Relaxed structures from a DFT study of atomic H adsorbed on Si-terminated tetragonal MoSi2(112) precovered with 19.4 Mo per nm²

They can include metastable forms and reference structures, such as a clean host or a free molecule. Learned potentials proposed many of the starting structures, and made any amorphous part.

A slab (HMo48Si60), relaxed in rev-vdW-DF2 with the first 48 atoms held:
109
Lattice="12.8556 0 0 -3.222 9.6417 0 0 0 25" pbc="T T F"
Si 3.178 3.18 6
Si 9.606 3.18 6
Si -0.039 6.394 6
Si 6.389 6.394 6
Si 3.172 9.608 6
Si 9.6 9.608 6
Si 5.609 2.397 6.673
Si 12.036 2.397 6.673
Si 2.392 5.611 6.673
Si 8.82 5.611 6.673
Si -0.825 8.825 6.673
Si 5.603 8.825 6.673
Mo 1.581 1.583 7.321
Mo 8.009 1.583 7.321
Mo 4.793 4.797 7.321
Mo 11.22 4.797 7.321
Mo 1.576 8.011 7.321
Mo 8.004 8.011 7.321
Si 3.982 0.769 7.968
Si 10.41 0.769 7.968
Si 0.765 3.983 7.968
Si 7.193 3.983 7.968
Si 3.977 7.197 7.968
Si 10.404 7.197 7.968
Si 3.196 3.199 8.641
Si 9.624 3.199 8.641
Si -0.02 6.413 8.641
Si 6.407 6.413 8.641
Si 3.191 9.627 8.641
Si 9.619 9.627 8.641
Mo 5.597 2.385 9.289
Mo 12.024 2.385 9.289
Mo 2.38 5.599 9.289
Mo 8.808 5.599 9.289
Mo -0.836 8.813 9.289
Mo 5.591 8.813 9.289
Si 1.57 1.571 9.937
Si 7.997 1.571 9.937
Si 4.781 4.785 9.937
Si 11.209 4.785 9.937
Si 1.564 7.999 9.937
Si 7.992 7.999 9.937
Si 4 0.787 10.609
Si 10.428 0.787 10.609
Si 0.784 4.001 10.609
Si 7.212 4.001 10.609
Si 3.995 7.215 10.609
Si 10.423 7.215 10.609
Mo 3.182 3.188 11.275
Mo 9.612 3.185 11.274
Mo -0.035 6.404 11.257
Mo 6.403 6.403 11.305
Mo 3.179 9.625 11.276
Mo 9.609 9.602 11.277
Si 5.588 2.395 11.93
Si 12.026 2.374 11.887
Si 2.38 5.604 11.909
Si 8.801 5.592 11.935
Si -0.843 8.806 11.906
Si 5.59 8.81 11.931
Si 1.585 8.027 12.526
Si 1.593 1.57 12.571
Si 8.003 1.606 12.592
Si 4.787 4.812 12.589
Si 11.233 4.78 12.559
Si 8.019 8.022 12.592
Mo 3.995 0.812 13.225
Mo 10.435 0.792 13.207
Mo 0.801 3.995 13.164
Mo 7.206 4.022 13.23
Mo 3.99 7.229 13.231
Mo 10.431 7.192 13.232
Si 6.421 0 13.932
Si -0.032 6.404 13.919
Si 9.622 9.57 13.943
Si 3.137 3.167 13.975
Si 9.615 3.197 13.96
Si 6.386 6.427 14.04
Si -0.649 2.37 14.471
Si -0.827 8.788 14.547
Si 2.357 5.704 14.564
Si 5.62 8.854 14.633
Si 5.561 2.49 14.662
Si 8.94 5.642 14.681
Mo -1.437 4.696 15.142
Mo 1.585 8.122 15.081
Mo 1.593 1.439 15.23
Mo 7.929 1.654 15.214
Mo 4.689 4.862 15.183
Mo 8.045 8.083 15.237
Mo 10.372 1.311 15.919
Mo 4.043 0.797 16.026
Mo 1.109 3.955 15.974
Mo 7.256 4.199 16.002
Mo -2.13 7.005 16.095
Mo 3.869 7.261 16.16
Mo 0.769 6.307 16.62
Mo 6.577 0.045 16.725
Mo 3.516 3.157 16.707
Mo 9.585 3.952 16.699
Mo 6.26 6.51 16.84
Mo 9.521 9.536 16.765
Mo -0.597 2.404 17.027
Mo -0.917 8.846 17.08
Mo 5.986 8.972 17.09
Mo 5.953 2.419 17.258
Mo 8.61 6.348 17.334
Mo 2.998 5.447 17.542
H 6.596 0.968 18.376

A slab (HMo48Si60), relaxed in rev-vdW-DF2 with the first 48 atoms held:
109
Lattice="12.8556 0 0 -3.222 9.6417 0 0 0 25" pbc="T T F"
Si 3.178 3.18 6
Si 9.606 3.18 6
Si -0.039 6.394 6
Si 6.389 6.394 6
Si 3.172 9.608 6
Si 9.6 9.608 6
Si 5.609 2.397 6.673
Si 12.036 2.397 6.673
Si 2.392 5.611 6.673
Si 8.82 5.611 6.673
Si -0.825 8.825 6.673
Si 5.603 8.825 6.673
Mo 1.581 1.583 7.321
Mo 8.009 1.583 7.321
Mo 4.793 4.797 7.321
Mo 11.22 4.797 7.321
Mo 1.576 8.011 7.321
Mo 8.004 8.011 7.321
Si 3.982 0.769 7.968
Si 10.41 0.769 7.968
Si 0.765 3.983 7.968
Si 7.193 3.983 7.968
Si 3.977 7.197 7.968
Si 10.404 7.197 7.968
Si 3.196 3.199 8.641
Si 9.624 3.199 8.641
Si -0.02 6.413 8.641
Si 6.407 6.413 8.641
Si 3.191 9.627 8.641
Si 9.619 9.627 8.641
Mo 5.597 2.385 9.289
Mo 12.024 2.385 9.289
Mo 2.38 5.599 9.289
Mo 8.808 5.599 9.289
Mo -0.836 8.813 9.289
Mo 5.591 8.813 9.289
Si 1.57 1.571 9.937
Si 7.997 1.571 9.937
Si 4.781 4.785 9.937
Si 11.209 4.785 9.937
Si 1.564 7.999 9.937
Si 7.992 7.999 9.937
Si 4 0.787 10.609
Si 10.428 0.787 10.609
Si 0.784 4.001 10.609
Si 7.212 4.001 10.609
Si 3.995 7.215 10.609
Si 10.423 7.215 10.609
Mo 3.191 3.196 11.265
Mo 9.609 3.179 11.268
Mo -0.029 6.405 11.272
Mo 6.401 6.402 11.263
Mo 3.181 9.616 11.261
Mo 9.6 9.619 11.255
Si 5.597 2.366 11.939
Si 12.008 2.378 11.917
Si 2.38 5.601 11.918
Si 8.798 5.574 11.927
Si -0.86 8.814 11.931
Si 5.6 8.813 11.924
Si 1.559 1.601 12.537
Si 4.823 4.8 12.541
Si 1.581 8.029 12.543
Si 8.027 1.579 12.578
Si 11.229 4.797 12.551
Si 8.022 8.012 12.581
Mo 3.973 0.796 13.232
Mo 0.776 4.034 13.233
Mo 7.21 3.981 13.24
Mo 4.02 7.224 13.214
Mo 10.422 7.209 13.214
Mo 10.43 0.771 13.264
Si 3.248 3.177 13.854
Si -0.058 6.436 13.927
Si 6.447 6.397 13.908
Si 3.216 9.61 13.91
Si 9.588 3.157 14.005
Si 9.586 9.62 13.983
Si 12.011 2.465 14.52
Si 2.485 5.695 14.491
Si 8.817 5.543 14.572
Si -0.802 8.873 14.643
Si 5.648 8.743 14.699
Si 5.606 2.263 14.765
Mo 1.552 1.703 15.069
Mo 4.911 4.799 15.096
Mo 11.18 4.805 15.111
Mo 1.616 8.123 15.083
Mo 8.046 1.512 15.176
Mo 8.119 7.94 15.187
Mo -2.215 7.196 16.025
Mo 10.679 0.699 16.162
Mo 3.745 0.998 16.164
Mo 7.15 3.857 16.155
Mo 3.961 7.144 16.169
Mo 2.63 3.833 16.264
Mo 0.722 5.789 16.387
Mo 6.386 6.705 16.568
Mo -2.499 9.604 16.619
Mo 6.039 0.19 16.75
Mo 9.808 3.069 16.765
Mo -0.554 3.038 16.937
Mo 8.854 5.506 17.066
Mo 5.256 9.39 17.113
Mo 4.814 3.047 17.202
Mo -0.082 8.416 17.286
H 12.097 1.019 17.443
Mo -1.289 5.321 17.752
Mo 2.062 7.422 17.827

A slab (HMo48Si60), relaxed in rev-vdW-DF2 with the first 48 atoms held:
109
Lattice="12.8556 0 0 -3.222 9.6417 0 0 0 25" pbc="T T F"
Si 3.178 3.18 6
Si 9.606 3.18 6
Si -0.039 6.394 6
Si 6.389 6.394 6
Si 3.172 9.608 6
Si 9.6 9.608 6
Si 5.609 2.397 6.673
Si 12.036 2.397 6.673
Si 2.392 5.611 6.673
Si 8.82 5.611 6.673
Si -0.825 8.825 6.673
Si 5.603 8.825 6.673
Mo 1.581 1.583 7.321
Mo 8.009 1.583 7.321
Mo 4.793 4.797 7.321
Mo 11.22 4.797 7.321
Mo 1.576 8.011 7.321
Mo 8.004 8.011 7.321
Si 3.982 0.769 7.968
Si 10.41 0.769 7.968
Si 0.765 3.983 7.968
Si 7.193 3.983 7.968
Si 3.977 7.197 7.968
Si 10.404 7.197 7.968
Si 3.196 3.199 8.641
Si 9.624 3.199 8.641
Si -0.02 6.413 8.641
Si 6.407 6.413 8.641
Si 3.191 9.627 8.641
Si 9.619 9.627 8.641
Mo 5.597 2.385 9.289
Mo 12.024 2.385 9.289
Mo 2.38 5.599 9.289
Mo 8.808 5.599 9.289
Mo -0.836 8.813 9.289
Mo 5.591 8.813 9.289
Si 1.57 1.571 9.937
Si 7.997 1.571 9.937
Si 4.781 4.785 9.937
Si 11.209 4.785 9.937
Si 1.564 7.999 9.937
Si 7.992 7.999 9.937
Si 4 0.787 10.609
Si 10.428 0.787 10.609
Si 0.784 4.001 10.609
Si 7.212 4.001 10.609
Si 3.995 7.215 10.609
Si 10.423 7.215 10.609
Mo 3.184 3.183 11.275
Mo 9.611 3.189 11.27
Mo -0.023 6.405 11.295
Mo 6.39 6.402 11.256
Mo 3.184 9.602 11.28
Mo 9.607 9.626 11.273
Si 5.601 2.373 11.886
Si 12.015 2.389 11.935
Si 2.374 5.586 11.941
Si 8.8 5.608 11.903
Si -0.834 8.814 11.929
Si 5.581 8.798 11.917
Si 8.008 8.029 12.519
Si 1.58 1.604 12.594
Si 8.025 1.566 12.575
Si 4.802 4.779 12.567
Si 11.222 4.814 12.556
Si 1.6 8.022 12.59
Mo 4.016 0.791 13.21
Mo 10.425 0.806 13.224
Mo 0.775 4.015 13.244
Mo 7.226 3.999 13.166
Mo 4.002 7.179 13.248
Mo 10.409 7.244 13.227
Si 0.002 0.004 13.934
Si 9.569 3.181 13.948
Si 6.386 6.394 13.947
Si 3.184 3.184 13.951
Si -0.008 6.434 13.995
Si 3.202 9.564 13.962
Si 5.803 2.364 14.47
Si 8.786 5.715 14.54
Si -0.785 8.85 14.618
Si 5.592 8.775 14.569
Si 11.976 2.475 14.676
Si 2.462 5.607 14.698
Mo 11.142 4.928 15.105
Mo 8.008 8.122 15.071
Mo 8.055 1.453 15.235
Mo 1.5 1.649 15.231
Mo 4.978 4.675 15.157
Mo 1.617 8.05 15.223
Mo 3.967 1.341 15.935
Mo 7.606 3.949 15.967
Mo 10.483 0.768 16.06
Mo 0.761 4.113 16.094
Mo 4.282 6.962 16.141
Mo 10.289 7.275 16.162
Mo 10.181 3.16 16.636
Mo 0.125 0.016 16.735
Mo 3.127 3.954 16.71
Mo 7.277 6.295 16.665
Mo -0.19 6.491 16.832
Mo 3.11 9.557 16.778
Mo 5.875 2.428 17.026
Mo 5.442 8.894 17.105
Mo -0.421 8.955 17.064
Mo 2.143 6.305 17.336
Mo -0.341 2.253 17.384
Mo 9.506 5.447 17.529
H 5.647 6.933 17.592

A slab (HMo48Si60), relaxed in rev-vdW-DF2 with the first 48 atoms held:
109
Lattice="12.8556 0 0 -3.222 9.6417 0 0 0 25" pbc="T T F"
Si 3.178 3.18 6
Si 9.606 3.18 6
Si -0.039 6.394 6
Si 6.389 6.394 6
Si 3.172 9.608 6
Si 9.6 9.608 6
Si 5.609 2.397 6.673
Si 12.036 2.397 6.673
Si 2.392 5.611 6.673
Si 8.82 5.611 6.673
Si -0.825 8.825 6.673
Si 5.603 8.825 6.673
Mo 1.581 1.583 7.321
Mo 8.009 1.583 7.321
Mo 4.793 4.797 7.321
Mo 11.22 4.797 7.321
Mo 1.576 8.011 7.321
Mo 8.004 8.011 7.321
Si 3.982 0.769 7.968
Si 10.41 0.769 7.968
Si 0.765 3.983 7.968
Si 7.193 3.983 7.968
Si 3.977 7.197 7.968
Si 10.404 7.197 7.968
Si 3.196 3.199 8.641
Si 9.624 3.199 8.641
Si -0.02 6.413 8.641
Si 6.407 6.413 8.641
Si 3.191 9.627 8.641
Si 9.619 9.627 8.641
Mo 5.597 2.385 9.289
Mo 12.024 2.385 9.289
Mo 2.38 5.599 9.289
Mo 8.808 5.599 9.289
Mo -0.836 8.813 9.289
Mo 5.591 8.813 9.289
Si 1.57 1.571 9.937
Si 7.997 1.571 9.937
Si 4.781 4.785 9.937
Si 11.209 4.785 9.937
Si 1.564 7.999 9.937
Si 7.992 7.999 9.937
Si 4 0.787 10.609
Si 10.428 0.787 10.609
Si 0.784 4.001 10.609
Si 7.212 4.001 10.609
Si 3.995 7.215 10.609
Si 10.423 7.215 10.609
Mo 3.185 3.182 11.274
Mo 9.61 3.188 11.267
Mo -0.026 6.407 11.301
Mo 6.391 6.402 11.257
Mo 3.184 9.603 11.278
Mo 9.608 9.626 11.276
Si 5.6 2.373 11.887
Si 12.016 2.392 11.934
Si 2.369 5.586 11.941
Si 8.803 5.608 11.902
Si -0.834 8.814 11.938
Si 5.585 8.799 11.91
Si 8.012 8.028 12.519
Si 1.579 1.609 12.596
Si 8.027 1.567 12.572
Si 4.802 4.775 12.563
Si 11.218 4.812 12.563
Si 1.597 8.02 12.594
Mo 4.018 0.789 13.214
Mo 10.426 0.802 13.228
Mo 0.777 4.014 13.237
Mo 7.225 3.997 13.161
Mo 3.998 7.182 13.233
Mo 10.41 7.246 13.229
Si 0.007 0.004 13.936
Si 3.181 3.191 13.946
Si 9.566 3.168 13.942
Si 6.381 6.391 13.936
Si 3.215 9.57 13.94
Si -0.032 6.42 14.031
Si 5.811 2.364 14.474
Si 8.776 5.724 14.534
Si 5.607 8.783 14.549
Si 11.968 2.464 14.684
Si 2.463 5.607 14.705
Si -0.777 8.869 14.669
Mo 11.109 4.9 15.12
Mo 8.007 8.12 15.069
Mo 8.065 1.432 15.242
Mo 1.492 1.68 15.233
Mo 4.982 4.664 15.16
Mo 1.655 8.072 15.227
Mo 3.96 1.384 15.931
Mo 7.623 3.942 15.96
Mo 10.483 0.752 16.086
Mo 0.732 4.165 16.09
Mo 4.327 6.976 16.07
Mo 10.306 7.27 16.155
Mo 7.266 6.272 16.642
Mo 0.123 0.031 16.732
Mo 10.17 3.146 16.657
Mo 3.101 4.017 16.738
Mo 3.093 9.562 16.742
Mo -0.18 6.566 16.796
Mo 5.878 2.445 17.024
Mo 5.451 8.834 17.098
Mo -0.469 9.036 17.142
Mo 2.185 6.365 17.336
Mo -0.325 2.274 17.386
Mo 9.497 5.45 17.53
H 0.394 7.616 18.291

A slab (HMo48Si60), relaxed in rev-vdW-DF2 with the first 48 atoms held:
109
Lattice="12.8556 0 0 -3.222 9.6417 0 0 0 25" pbc="T T F"
Si 3.178 3.18 6
Si 9.606 3.18 6
Si -0.039 6.394 6
Si 6.389 6.394 6
Si 3.172 9.608 6
Si 9.6 9.608 6
Si 5.609 2.397 6.673
Si 12.036 2.397 6.673
Si 2.392 5.611 6.673
Si 8.82 5.611 6.673
Si -0.825 8.825 6.673
Si 5.603 8.825 6.673
Mo 1.581 1.583 7.321
Mo 8.009 1.583 7.321
Mo 4.793 4.797 7.321
Mo 11.22 4.797 7.321
Mo 1.576 8.011 7.321
Mo 8.004 8.011 7.321
Si 3.982 0.769 7.968
Si 10.41 0.769 7.968
Si 0.765 3.983 7.968
Si 7.193 3.983 7.968
Si 3.977 7.197 7.968
Si 10.404 7.197 7.968
Si 3.196 3.199 8.641
Si 9.624 3.199 8.641
Si -0.02 6.413 8.641
Si 6.407 6.413 8.641
Si 3.191 9.627 8.641
Si 9.619 9.627 8.641
Mo 5.597 2.385 9.289
Mo 12.024 2.385 9.289
Mo 2.38 5.599 9.289
Mo 8.808 5.599 9.289
Mo -0.836 8.813 9.289
Mo 5.591 8.813 9.289
Si 1.57 1.571 9.937
Si 7.997 1.571 9.937
Si 4.781 4.785 9.937
Si 11.209 4.785 9.937
Si 1.564 7.999 9.937
Si 7.992 7.999 9.937
Si 4 0.787 10.609
Si 10.428 0.787 10.609
Si 0.784 4.001 10.609
Si 7.212 4.001 10.609
Si 3.995 7.215 10.609
Si 10.423 7.215 10.609
Mo 3.185 3.181 11.275
Mo 9.611 3.188 11.271
Mo -0.027 6.408 11.293
Mo 6.391 6.402 11.257
Mo 3.18 9.604 11.279
Mo 9.609 9.626 11.273
Si 5.598 2.372 11.896
Si 12.017 2.391 11.934
Si 2.371 5.584 11.941
Si 8.802 5.604 11.903
Si -0.837 8.814 11.933
Si 5.582 8.802 11.909
Si 8.012 8.027 12.517
Si 1.582 1.608 12.596
Si 8.021 1.568 12.578
Si 4.802 4.775 12.566
Si 11.223 4.812 12.56
Si 1.593 8.027 12.586
Mo 4.006 0.798 13.235
Mo 10.43 0.804 13.221
Mo 0.775 4.017 13.245
Mo 7.227 3.994 13.165
Mo 3.999 7.184 13.233
Mo 10.407 7.24 13.227
Si 12.851 0.005 13.925
Si 6.386 6.403 13.922
Si 3.191 3.199 13.979
Si 9.569 3.172 13.951
Si -0.017 6.43 14.001
Si 3.204 9.568 13.954
Si 5.786 2.363 14.499
Si 8.779 5.712 14.534
Si 5.6 8.778 14.547
Si -0.811 8.854 14.632
Si 11.979 2.478 14.685
Si 2.439 5.639 14.696
Mo 11.13 4.917 15.113
Mo 8.005 8.114 15.069
Mo 8.069 1.43 15.238
Mo 1.509 1.647 15.221
Mo 5.004 4.695 15.155
Mo 1.608 8.066 15.209
Mo 3.955 1.263 15.981
Mo 7.617 3.933 15.963
Mo 10.491 0.757 16.058
Mo 0.789 4.111 16.095
Mo 4.278 6.994 16.084
Mo 10.275 7.253 16.169
Mo 10.165 3.147 16.65
Mo 7.256 6.261 16.626
Mo 0.138 0.01 16.713
Mo 3.155 4.011 16.723
Mo -0.168 6.449 16.823
Mo 3.114 9.534 16.77
Mo 5.87 2.386 17.029
Mo 5.496 8.829 17.091
Mo -0.423 8.875 17.091
Mo -0.339 2.246 17.37
Mo 2.185 6.352 17.356
Mo 9.502 5.425 17.538
H 3.918 2.477 17.631
